Relaxed surfaces of NiHfTi12O28 (C2/m)

Miller indices refer to the conventional cell with roughly a = 19.0 Å, b = 6.5 Å, c = 7.1 Å, beta = 94.7°. A slab's termination, or an adsorbate's site, needn't be the most stable one. Unless it was free, the lattice is the bulk crystal's, which may come from another functional.

A (101) slab with H added as an adsorbate (1 H, 3 Hf, 3 Ni, 84 O and 36 Ti atoms, net moment 1 μB), relaxed in r2SCAN+U with the first 42 atoms held:
127
Lattice="6.5136 0 0 0 20.8426 0 0 0 24.2099" pbc="T T F"
O 6.501 2.828 6.261
O 0.001 14.893 6.298
O 6.505 17.85 6.345
O 6.499 20.792 6.337
O 0 6.114 6.405
O 0.007 9.023 6.355
O 0.011 11.927 6.367
Ti 6.493 1.422 7.42
O 2.035 1.478 7.441
Hf 6.499 4.389 7.413
Ti 0.01 7.599 7.409
Ti 0.005 13.45 7.378
O 2.05 13.395 7.424
O 4.473 13.397 7.422
O 2.044 16.37 7.445
O 4.462 16.372 7.446
Ti 6.51 16.378 7.376
O 2.03 19.344 7.423
O 4.461 19.346 7.423
Ti 6.502 19.356 7.438
O 4.447 1.482 7.451
O 2.059 4.498 7.455
O 4.428 4.492 7.453
O 2.046 7.483 7.526
O 4.48 7.472 7.524
O 2.052 10.441 7.486
O 4.48 10.446 7.473
Ti 0.015 10.503 7.498
Ni 3.257 14.884 7.555
Ti 3.232 2.934 7.746
Ti 3.265 11.984 7.747
Ti 3.251 17.816 7.718
Ti 3.241 20.792 7.747
Ti 3.253 6.006 7.775
Ti 3.278 8.999 7.806
O 0 14.867 8.827
O 6.495 2.909 8.89
O 0.006 8.983 8.932
O 0.006 11.92 8.924
O 6.508 17.834 8.89
O 6.499 20.798 8.876
O 6.51 5.995 9.084
O 3.246 17.944 9.529
O 3.207 2.972 9.563
O 3.253 5.965 9.601
O 3.303 8.95 9.628
O 3.27 11.883 9.589
O 3.257 14.796 9.552
O 3.235 20.831 9.559
Ti 6.51 14.868 10.701
Ti 0.029 0.004 10.834
O 1.292 1.472 10.835
Ti 3.314 1.458 10.831
O 5.16 1.458 10.836
Ti 6.424 8.888 10.818
O 1.302 13.395 10.845
Ti 3.223 13.426 10.754
O 5.218 13.393 10.846
O 1.231 16.378 10.835
O 5.277 16.377 10.831
O 1.286 19.335 10.839
O 5.204 19.332 10.842
Ti 0.076 3.017 10.873
O 5.121 4.386 10.855
O 1.277 4.486 10.858
Ti 3.323 4.459 10.884
Ti 3.179 7.444 10.905
O 5.235 7.421 10.921
O 1.383 7.523 10.915
O 1.342 10.43 10.89
Ti 3.176 10.445 10.922
O 5.22 10.421 10.889
Ti 6.461 11.906 10.851
Hf 3.255 16.37 10.863
Ni 6.51 5.946 10.956
Ti 3.274 19.32 10.963
Ti 6.512 17.869 11.055
O 3.235 0.003 12.134
O 3.208 2.942 12.128
O 3.255 5.944 12.173
O 3.299 8.938 12.195
O 3.268 11.917 12.157
O 3.26 14.798 12.175
O 3.253 17.954 12.161
O 6.499 2.91 12.78
O 0 5.902 12.803
O 0.009 9.011 12.844
O 0 14.887 12.817
O 6.501 20.789 12.791
O 0.007 11.956 12.861
O 6.509 17.855 12.863
Ti 3.236 2.912 13.964
Ti 3.256 5.9 14.007
Ti 3.274 8.964 14.023
Ti 3.264 11.958 13.976
Ti 3.261 14.936 14.002
Ti 3.241 20.767 13.993
Ti 0.007 13.519 14.065
Ti 6.495 1.449 14.218
Ti 0.013 10.376 14.218
Ni 3.252 17.865 14.174
O 2.03 1.453 14.263
O 4.458 1.457 14.253
O 2.046 4.427 14.267
O 4.455 4.42 14.252
Ti 6.505 4.377 14.272
Hf 0.004 7.413 14.265
O 2.083 7.434 14.336
O 2.057 10.433 14.284
O 4.472 10.438 14.301
O 2.043 13.408 14.285
O 4.481 13.408 14.29
O 2.049 16.376 14.274
O 4.464 16.379 14.278
O 2.036 19.349 14.3
Ti 6.502 19.345 14.317
O 4.457 19.352 14.3
O 4.437 7.428 14.351
Ti 0 16.394 14.352
O 6.504 2.901 15.328
O 0.003 14.884 15.346
O 6.5 20.824 15.347
O 6.508 5.781 15.391
O 0.006 9.076 15.423
O 0.02 11.962 15.412
O 6.508 17.863 15.405
H 6.442 12.001 16.365

A (101) slab with H added as an adsorbate (1 H, 3 Hf, 3 Ni, 84 O and 36 Ti atoms, net moment 1 μB), relaxed in r2SCAN+U with the first 42 atoms held:
127
Lattice="6.5136 0 0 0 20.8426 0 0 0 24.2099" pbc="T T F"
O 6.501 2.828 6.261
O 0.001 14.893 6.298
O 6.505 17.85 6.345
O 6.499 20.792 6.337
O 0 6.114 6.405
O 0.007 9.023 6.355
O 0.011 11.927 6.367
Ti 6.493 1.422 7.42
O 2.035 1.478 7.441
Hf 6.499 4.389 7.413
Ti 0.01 7.599 7.409
Ti 0.005 13.45 7.378
O 2.05 13.395 7.424
O 4.473 13.397 7.422
O 2.044 16.37 7.445
O 4.462 16.372 7.446
Ti 6.51 16.378 7.376
O 2.03 19.344 7.423
O 4.461 19.346 7.423
Ti 6.502 19.356 7.438
O 4.447 1.482 7.451
O 2.059 4.498 7.455
O 4.428 4.492 7.453
O 2.046 7.483 7.526
O 4.48 7.472 7.524
O 2.052 10.441 7.486
O 4.48 10.446 7.473
Ti 0.015 10.503 7.498
Ni 3.257 14.884 7.555
Ti 3.232 2.934 7.746
Ti 3.265 11.984 7.747
Ti 3.251 17.816 7.718
Ti 3.241 20.792 7.747
Ti 3.253 6.006 7.775
Ti 3.278 8.999 7.806
O 0 14.867 8.827
O 6.495 2.909 8.89
O 0.006 8.983 8.932
O 0.006 11.92 8.924
O 6.508 17.834 8.89
O 6.499 20.798 8.876
O 6.51 5.995 9.084
O 3.251 17.946 9.543
O 3.208 2.979 9.565
O 3.254 5.972 9.603
O 3.304 8.955 9.632
O 3.272 11.878 9.596
O 3.257 14.783 9.559
O 3.239 20.839 9.568
Ti 6.509 14.879 10.688
O 1.291 1.484 10.839
Ti 3.335 1.455 10.826
O 5.165 1.475 10.839
Ti 6.427 8.893 10.823
Ti 6.464 11.912 10.793
Ti 3.222 13.426 10.756
O 1.235 16.354 10.836
O 5.276 16.352 10.837
Ti 0.004 17.88 10.75
O 1.294 19.356 10.843
O 5.203 19.352 10.847
Ti 0.053 20.84 10.826
Ti 0.084 3.012 10.866
O 5.121 4.396 10.856
O 1.273 4.495 10.857
Ti 3.329 4.455 10.885
Ti 3.18 7.442 10.906
O 5.239 7.431 10.929
O 1.384 7.533 10.923
O 1.344 10.436 10.897
Ti 3.179 10.446 10.927
O 5.223 10.425 10.896
O 1.303 13.377 10.852
O 5.22 13.378 10.853
Hf 3.256 16.376 10.863
Ni 6.509 5.949 10.957
Ti 3.293 19.321 10.968
O 3.241 0.016 12.144
O 3.209 2.95 12.133
O 3.254 5.949 12.177
O 3.3 8.942 12.204
O 3.273 11.913 12.187
O 3.258 14.793 12.185
O 3.251 17.947 12.171
O 6.499 2.923 12.789
O 0.001 5.907 12.806
O 0.006 14.862 12.826
O 6.509 17.857 12.818
O 6.501 20.817 12.796
O 0.013 9.024 12.866
O 0.006 11.954 12.879
Ti 3.234 2.915 13.966
Ti 3.256 5.896 14.008
Ti 3.274 8.955 14.028
Ti 3.271 11.948 13.999
Ti 0.007 13.441 13.975
Ti 3.257 14.94 14
Ti 3.245 20.781 13.992
Ti 6.496 1.456 14.218
Ti 6.511 16.555 14.158
Ni 3.25 17.872 14.174
Ti 6.505 19.382 14.232
O 2.031 1.467 14.272
O 4.457 1.471 14.264
O 2.047 4.438 14.271
O 4.455 4.432 14.258
Ti 6.504 4.372 14.275
Hf 0.005 7.398 14.267
O 2.084 7.444 14.343
Ti 0.015 10.352 14.263
O 2.061 10.446 14.31
O 4.474 10.447 14.319
O 2.029 13.426 14.322
O 4.498 13.431 14.319
O 2.028 16.362 14.278
O 4.482 16.365 14.276
O 2.044 19.356 14.302
O 4.452 19.357 14.303
O 4.438 7.44 14.358
O 6.505 2.908 15.338
O 6.508 17.881 15.337
O 6.5 20.823 15.328
O 6.51 5.781 15.399
O 0.005 11.968 15.418
O 0.004 14.902 15.425
O 0.01 9.059 15.453
H 0.056 12.044 16.371

A (101) slab (3 Hf, 3 Ni, 84 O and 36 Ti atoms), relaxed in r2SCAN+U with the first 42 atoms held:
126
Lattice="6.5136 0 0 0 20.8426 0 0 0 24.2099" pbc="T T F"
O 6.501 2.828 6.261
O 0.001 14.893 6.298
O 6.505 17.85 6.345
O 6.499 20.792 6.337
O 0 6.114 6.405
O 0.007 9.023 6.355
O 0.011 11.927 6.367
Ti 6.493 1.422 7.42
O 2.035 1.478 7.441
Hf 6.499 4.389 7.413
Ti 0.01 7.599 7.409
Ti 0.005 13.45 7.378
O 2.05 13.395 7.424
O 4.473 13.397 7.422
O 2.044 16.37 7.445
O 4.462 16.372 7.446
Ti 6.51 16.378 7.376
O 2.03 19.344 7.423
O 4.461 19.346 7.423
Ti 6.502 19.356 7.438
O 4.447 1.482 7.451
O 2.059 4.498 7.455
O 4.428 4.492 7.453
O 2.046 7.483 7.526
O 4.48 7.472 7.524
O 2.052 10.441 7.486
O 4.48 10.446 7.473
Ti 0.015 10.503 7.498
Ni 3.257 14.884 7.555
Ti 3.232 2.934 7.746
Ti 3.265 11.984 7.747
Ti 3.251 17.816 7.718
Ti 3.241 20.792 7.747
Ti 3.253 6.006 7.775
Ti 3.278 8.999 7.806
O 0 14.867 8.827
O 6.495 2.909 8.89
O 0.006 8.983 8.932
O 0.006 11.92 8.924
O 6.508 17.834 8.89
O 6.499 20.798 8.876
O 6.51 5.995 9.084
O 3.251 17.94 9.545
O 3.208 2.978 9.565
O 3.253 5.976 9.604
O 3.303 8.954 9.635
O 3.27 11.879 9.599
O 3.257 14.783 9.566
O 3.238 20.839 9.567
Ti 6.507 14.879 10.688
O 1.29 1.484 10.838
Ti 3.335 1.454 10.826
O 5.164 1.475 10.838
Ti 6.425 8.894 10.818
Ti 6.459 11.911 10.797
O 1.304 13.379 10.848
Ti 3.218 13.424 10.76
O 1.235 16.355 10.835
O 5.274 16.354 10.836
Ti 0.003 17.878 10.75
O 1.294 19.357 10.842
O 5.201 19.354 10.844
Ti 0.053 20.838 10.822
Ti 0.084 3.01 10.864
O 5.118 4.395 10.854
O 1.273 4.493 10.855
Ti 3.326 4.456 10.882
Ti 3.182 7.446 10.91
O 5.237 7.431 10.931
O 1.388 7.534 10.925
O 1.345 10.433 10.893
Ti 3.176 10.449 10.931
O 5.22 10.421 10.893
O 5.216 13.378 10.85
Hf 3.254 16.373 10.873
Ni 6.508 5.947 10.954
Ti 3.293 19.32 10.964
O 3.24 0.015 12.144
O 3.208 2.95 12.133
O 3.254 5.949 12.179
O 3.297 8.949 12.225
O 3.27 11.909 12.201
O 3.256 14.787 12.205
O 3.251 17.949 12.174
O 6.498 2.922 12.788
O 0.001 5.901 12.798
O 0.011 11.953 12.845
O 0.003 14.865 12.806
O 6.507 17.862 12.811
O 6.499 20.817 12.795
O 0.015 9.025 12.855
Ti 3.232 2.913 13.965
Ti 3.257 5.891 14.008
Ti 3.274 8.95 14.048
Ti 3.269 11.945 14.015
Ti 0.007 13.441 13.96
Ti 3.256 14.941 14.02
Ti 3.244 20.782 13.992
Ti 6.494 1.455 14.217
Ti 6.51 16.555 14.154
Ni 3.25 17.873 14.175
Ti 6.503 19.383 14.226
O 2.029 1.466 14.271
O 4.455 1.472 14.264
O 2.046 4.439 14.27
O 4.454 4.432 14.256
Ti 6.503 4.37 14.272
Hf 0.007 7.394 14.259
O 2.087 7.451 14.342
Ti 0.015 10.344 14.253
O 2.051 10.463 14.348
O 2.013 13.406 14.346
O 4.513 13.409 14.344
O 2.029 16.356 14.276
O 4.479 16.358 14.277
O 2.043 19.356 14.304
O 4.45 19.357 14.304
O 4.438 7.445 14.353
O 4.486 10.467 14.353
O 6.504 2.907 15.336
O 6.507 17.881 15.33
O 6.498 20.822 15.326
O 6.508 5.78 15.392
O 0.008 9.042 15.433
O 0.01 11.99 15.444
O 0.002 14.918 15.396
